Relaxed point defects in InAlN2 (Pna21)

Each is one defect in a periodic cell, named by the atoms that it adds and removes. Nearby atoms may have rearranged, and its site needn't be the most stable one. Unless it was free, the lattice is the bulk crystal's, which may come from another functional.

In in place of one N atom (Al16In17N31, charge -1, atomic moments summing to 0.6 μB), loosely relaxed in r2SCAN+rVV10:
64
Lattice="-5.7022 -6.6326 5.3494 5.7022 -6.6326 5.3494 -5.7022 6.6326 5.3494" pbc="T T T"
N -2.24 -0.957 2.149
N 0.595 -2.329 2.182
Al -0.433 -0.859 2.697
N -3.088 -2.658 4.405
N -0.339 -0.69 4.566
N 2.223 -5.672 4.807
N -3.447 -5.6 4.905
N -0.569 -4.254 4.863
N -3.47 0.92 4.874
Al -5.283 -5.766 5.347
Al 3.273 -4.172 5.31
Al 0.434 -5.763 5.371
Al -2.391 -4.103 5.371
In 0.541 -2.472 5.377
In -2.355 -0.886 5.366
Al -5.296 0.8 5.357
Al -2.482 2.446 5.399
In -5.178 4.113 5.369
N -5.383 -6.035 7.205
N 0.351 -5.972 7.206
N 3.064 -4.075 7.199
N -5.46 0.809 7.242
N -2.645 2.612 7.25
N -2.353 -3.98 7.261
N 0.573 -8.98 7.432
In -5.046 -2.378 7.368
N -2.322 -7.597 7.514
N 0.636 -2.345 7.533
N -2.036 -0.867 7.522
Al 2.432 -9.106 7.908
Al -0.489 -7.458 7.925
In -3.402 -5.733 7.993
In -0.382 -4.181 8.036
In -3.435 0.73 8.002
Al -3.31 -9.11 8.059
In 2.288 -5.879 8.053
In -6.4 -4.36 8.132
Al -0.277 -0.794 8.056
In -6.243 2.602 8.065
Al -2.8 -2.418 8.189
Al -6.372 -0.507 8.167
N -0.393 -7.24 9.771
N -3.179 -9.245 9.932
N -8.888 -2.671 9.904
N -0.248 -0.703 9.924
N -0.688 -11.054 9.966
N -3.019 -2.584 10.029
N -6.151 -0.596 10.003
In 0.466 -9.205 10.209
N -3.437 -5.633 10.162
N -0.557 -4.302 10.181
N -6.356 -4.366 10.369
In -5.168 -2.499 10.455
In -2.304 -7.435 10.699
Al -5.238 -5.832 10.719
Al -2.362 -4.177 10.714
In -8.132 -0.831 10.728
In -2.25 -0.72 10.711
N -5.263 -5.955 12.572
N -2.489 -4.007 12.557
N -2.37 -7.528 12.891
In -6.299 -4.191 13.146
Al -3.259 -9.135 13.378
In -3.385 -5.709 13.437
